Relaxed structures: ZrSe5

A uniaxial stress strained ZrSe5 along [001]. Positive strain is tensile. The atoms and the rest of the lattice relaxed, so that the only stress is the imposed one.

ZrSe5 (Cmcm), relaxed in optB86b-vdW (VASP):
{"group": "Cmcm", "cell": {"a": 3.707, "b": 13.723, "c": 12.349}, "sites": [["Se", "4c", 0, 0.174, 0.25], ["Se", "8f", 0, 0.2847, 0.5604], ["Se", "8f", 0, 0.4395, 0.1524], ["Zr", "4c", 0, 0.1777, 0.75]]}

ZrSe5 (Cmcm), relaxed in optPBE-vdW (VASP):
{"group": "Cmcm", "cell": {"a": 3.752, "b": 14.092, "c": 12.539}, "sites": [["Se", "4c", 0, 0.1778, 0.25], ["Se", "8f", 0, 0.2828, 0.5605], ["Se", "8f", 0, 0.438, 0.1536], ["Zr", "4c", 0, 0.1774, 0.75]]}

ZrSe5 (Cmcm), relaxed in r2SCAN+D3(BJ)-ATM (our DFT code):
{"group": "Cmcm", "cell": {"a": 3.708, "b": 13.863, "c": 12.366}, "sites": [["Se", "4c", 0, 0.1787, 0.25], ["Se", "8f", 0, 0.282, 0.5597], ["Se", "8f", 0, 0.4405, 0.1544], ["Zr", "4c", 0, 0.1763, 0.75]]}

ZrSe5 (Cmcm), -0.8% uniaxial strain along [001], relaxed in r2SCAN+D3(BJ) (our DFT code):
{"group": "Cmcm", "cell": {"a": 3.71, "b": 13.792, "c": 12.245}, "sites": [["Se", "4c", 0, 0.1789, 0.25], ["Se", "8f", 0, 0.2823, 0.5599], ["Se", "8f", 0, 0.442, 0.1534], ["Zr", "4c", 0, 0.1751, 0.75]]}

ZrSe5 (Cmcm), -0.8% uniaxial strain along [001], relaxed in rVV10 (our DFT code):
{"group": "Cmcm", "cell": {"a": 3.77, "b": 13.818, "c": 12.432}, "sites": [["Se", "4c", 0, 0.1755, 0.25], ["Se", "8f", 0, 0.2843, 0.5602], ["Se", "8f", 0, 0.4418, 0.1525], ["Zr", "4c", 0, 0.1757, 0.75]]}

ZrSe5 (Cmcm), -0.8% uniaxial strain along [001], relaxed in optPBE-vdW (VASP):
{"group": "Cmcm", "cell": {"a": 3.759, "b": 14.111, "c": 12.437}, "sites": [["Se", "4c", 0, 0.1786, 0.25], ["Se", "8f", 0, 0.2827, 0.5608], ["Se", "8f", 0, 0.4385, 0.1528], ["Zr", "4c", 0, 0.1765, 0.75]]}

ZrSe5 (Cmcm), -0.8% uniaxial strain along [001], relaxed in r2SCAN+D3(BJ)-ATM (our DFT code):
{"group": "Cmcm", "cell": {"a": 3.714, "b": 13.877, "c": 12.268}, "sites": [["Se", "4c", 0, 0.1795, 0.25], ["Se", "8f", 0, 0.2819, 0.5599], ["Se", "8f", 0, 0.4411, 0.1536], ["Zr", "4c", 0, 0.1753, 0.75]]}

ZrSe5 (Cmcm), -0.8% uniaxial strain along [001], relaxed in HSE06+D3(BJ) (our DFT code):
{"group": "Cmcm", "cell": {"a": 3.652, "b": 13.347, "c": 12.033}, "sites": [["Se", "4c", 0, 0.1758, 0.25], ["Se", "8f", 0, 0.2838, 0.5597], ["Se", "8f", 0, 0.4461, 0.1519], ["Zr", "4c", 0, 0.1739, 0.75]]}

ZrSe5 (Cmcm), -0.8% uniaxial strain along [001], relaxed in LDA (CP2K):
{"group": "Cmcm", "cell": {"a": 3.661, "b": 13.541, "c": 12.017}, "sites": [["Se", "4c", 0, 0.1735, 0.25], ["Se", "8f", 0, 0.2855, 0.5607], ["Se", "8f", 0, 0.4389, 0.1508], ["Zr", "4c", 0, 0.1773, 0.75]]}

ZrSe5 (Cmcm), -1.6% uniaxial strain along [001], relaxed in r2SCAN+D3(BJ) (our DFT code):
{"group": "Cmcm", "cell": {"a": 3.717, "b": 13.808, "c": 12.147}, "sites": [["Se", "4c", 0, 0.1797, 0.25], ["Se", "8f", 0, 0.2822, 0.5602], ["Se", "8f", 0, 0.4426, 0.1525], ["Zr", "4c", 0, 0.1741, 0.75]]}

ZrSe5 (Cmcm), -1.6% uniaxial strain along [001], relaxed in rVV10 (our DFT code):
{"group": "Cmcm", "cell": {"a": 3.777, "b": 13.837, "c": 12.332}, "sites": [["Se", "4c", 0, 0.1763, 0.25], ["Se", "8f", 0, 0.2842, 0.5605], ["Se", "8f", 0, 0.4424, 0.1516], ["Zr", "4c", 0, 0.1747, 0.75]]}

ZrSe5 (Cmcm), -1.6% uniaxial strain along [001], relaxed in optPBE-vdW (VASP):
{"group": "Cmcm", "cell": {"a": 3.765, "b": 14.129, "c": 12.337}, "sites": [["Se", "4c", 0, 0.1794, 0.25], ["Se", "8f", 0, 0.2827, 0.5611], ["Se", "8f", 0, 0.4391, 0.152], ["Zr", "4c", 0, 0.1755, 0.75]]}

ZrSe5 (Cmcm), -1.6% uniaxial strain along [001], relaxed in r2SCAN+D3(BJ)-ATM (our DFT code):
{"group": "Cmcm", "cell": {"a": 3.72, "b": 13.894, "c": 12.169}, "sites": [["Se", "4c", 0, 0.1804, 0.25], ["Se", "8f", 0, 0.2818, 0.5603], ["Se", "8f", 0, 0.4417, 0.1527], ["Zr", "4c", 0, 0.1743, 0.75]]}

ZrSe5 (Cmcm), -1.6% uniaxial strain along [001], relaxed in HSE06+D3(BJ) (our DFT code):
{"group": "Cmcm", "cell": {"a": 3.659, "b": 13.364, "c": 11.936}, "sites": [["Se", "4c", 0, 0.1768, 0.25], ["Se", "8f", 0, 0.2837, 0.5599], ["Se", "8f", 0, 0.4467, 0.1511], ["Zr", "4c", 0, 0.1729, 0.75]]}

ZrSe5 (Cmcm), -1.6% uniaxial strain along [001], relaxed in LDA (CP2K):
{"group": "Cmcm", "cell": {"a": 3.668, "b": 13.56, "c": 11.92}, "sites": [["Se", "4c", 0, 0.1744, 0.25], ["Se", "8f", 0, 0.2855, 0.5609], ["Se", "8f", 0, 0.4394, 0.1499], ["Zr", "4c", 0, 0.1763, 0.75]]}

ZrSe5 (Cmcm), -2.4% uniaxial strain along [001], relaxed in r2SCAN+D3(BJ) (our DFT code):
{"group": "Cmcm", "cell": {"a": 3.724, "b": 13.825, "c": 12.048}, "sites": [["Se", "4c", 0, 0.1806, 0.25], ["Se", "8f", 0, 0.2821, 0.5605], ["Se", "8f", 0, 0.4433, 0.1517], ["Zr", "4c", 0, 0.173, 0.75]]}

ZrSe5 (Cmcm), -2.4% uniaxial strain along [001], relaxed in rVV10 (our DFT code):
{"group": "Cmcm", "cell": {"a": 3.785, "b": 13.857, "c": 12.232}, "sites": [["Se", "4c", 0, 0.1772, 0.25], ["Se", "8f", 0, 0.2841, 0.5608], ["Se", "8f", 0, 0.443, 0.1508], ["Zr", "4c", 0, 0.1737, 0.75]]}

ZrSe5 (Cmcm), -2.4% uniaxial strain along [001], relaxed in optB86b-vdW (VASP):
{"group": "Cmcm", "cell": {"a": 3.727, "b": 13.778, "c": 12.053}, "sites": [["Se", "4c", 0, 0.1767, 0.25], ["Se", "8f", 0, 0.2845, 0.5612], ["Se", "8f", 0, 0.4412, 0.1499], ["Zr", "4c", 0, 0.1747, 0.75]]}

ZrSe5 (Cmcm), -2.4% uniaxial strain along [001], relaxed in optPBE-vdW (VASP):
{"group": "Cmcm", "cell": {"a": 3.772, "b": 14.149, "c": 12.236}, "sites": [["Se", "4c", 0, 0.1802, 0.25], ["Se", "8f", 0, 0.2826, 0.5613], ["Se", "8f", 0, 0.4396, 0.1511], ["Zr", "4c", 0, 0.1746, 0.75]]}

ZrSe5 (Cmcm), -2.4% uniaxial strain along [001], relaxed in r2SCAN+D3(BJ)-ATM (our DFT code):
{"group": "Cmcm", "cell": {"a": 3.727, "b": 13.91, "c": 12.07}, "sites": [["Se", "4c", 0, 0.1812, 0.25], ["Se", "8f", 0, 0.2817, 0.5606], ["Se", "8f", 0, 0.4424, 0.1519], ["Zr", "4c", 0, 0.1733, 0.75]]}

ZrSe5 (Cmcm), -2.4% uniaxial strain along [001], relaxed in HSE06+D3(BJ) (our DFT code):
{"group": "Cmcm", "cell": {"a": 3.666, "b": 13.377, "c": 11.839}, "sites": [["Se", "4c", 0, 0.1776, 0.25], ["Se", "8f", 0, 0.2837, 0.5602], ["Se", "8f", 0, 0.4473, 0.1502], ["Zr", "4c", 0, 0.1719, 0.75]]}

ZrSe5 (Cmcm), -2.4% uniaxial strain along [001], relaxed in LDA (CP2K):
{"group": "Cmcm", "cell": {"a": 3.675, "b": 13.581, "c": 11.823}, "sites": [["Se", "4c", 0, 0.1755, 0.25], ["Se", "8f", 0, 0.2854, 0.5612], ["Se", "8f", 0, 0.44, 0.149], ["Zr", "4c", 0, 0.1752, 0.75]]}

ZrSe5 (Cmcm), -2.4% uniaxial strain along [001], other dimensions held, relaxed in r2SCAN+D3(BJ) (our DFT code):
{"group": "Cmcm", "cell": {"a": 3.704, "b": 13.777, "c": 12.048}, "sites": [["Se", "4c", 0, 0.1795, 0.25], ["Se", "8f", 0, 0.2826, 0.5605], ["Se", "8f", 0, 0.4435, 0.1517], ["Zr", "4c", 0, 0.1735, 0.75]]}

ZrSe5 (Cmcm), -2.4% uniaxial strain along [001], other dimensions held, relaxed in rVV10 (our DFT code):
{"group": "Cmcm", "cell": {"a": 3.764, "b": 13.799, "c": 12.232}, "sites": [["Se", "4c", 0, 0.1759, 0.25], ["Se", "8f", 0, 0.2847, 0.5607], ["Se", "8f", 0, 0.4433, 0.1507], ["Zr", "4c", 0, 0.1742, 0.75]]}

ZrSe5 (Cmcm), -2.4% uniaxial strain along [001], other dimensions held, relaxed in optPBE-vdW (VASP):
{"group": "Cmcm", "cell": {"a": 3.752, "b": 14.09, "c": 12.236}, "sites": [["Se", "4c", 0, 0.179, 0.25], ["Se", "8f", 0, 0.2831, 0.5613], ["Se", "8f", 0, 0.44, 0.1511], ["Zr", "4c", 0, 0.175, 0.75]]}

ZrSe5 (Cmcm), -2.4% uniaxial strain along [001], other dimensions held, relaxed in r2SCAN+D3(BJ)-ATM (our DFT code):
{"group": "Cmcm", "cell": {"a": 3.708, "b": 13.862, "c": 12.07}, "sites": [["Se", "4c", 0, 0.1801, 0.25], ["Se", "8f", 0, 0.2822, 0.5605], ["Se", "8f", 0, 0.4426, 0.1519], ["Zr", "4c", 0, 0.1737, 0.75]]}

ZrSe5 (Cmcm), -2.4% uniaxial strain along [001], other dimensions held, relaxed in HSE06+D3(BJ) (our DFT code):
{"group": "Cmcm", "cell": {"a": 3.645, "b": 13.339, "c": 11.839}, "sites": [["Se", "4c", 0, 0.1763, 0.25], ["Se", "8f", 0, 0.2842, 0.5601], ["Se", "8f", 0, 0.4473, 0.1502], ["Zr", "4c", 0, 0.1725, 0.75]]}

ZrSe5 (Cmcm), -2.4% uniaxial strain along [001], other dimensions held, relaxed in LDA (CP2K):
{"group": "Cmcm", "cell": {"a": 3.655, "b": 13.523, "c": 11.823}, "sites": [["Se", "4c", 0, 0.1741, 0.25], ["Se", "8f", 0, 0.286, 0.5611], ["Se", "8f", 0, 0.4404, 0.1489], ["Zr", "4c", 0, 0.1757, 0.75]]}
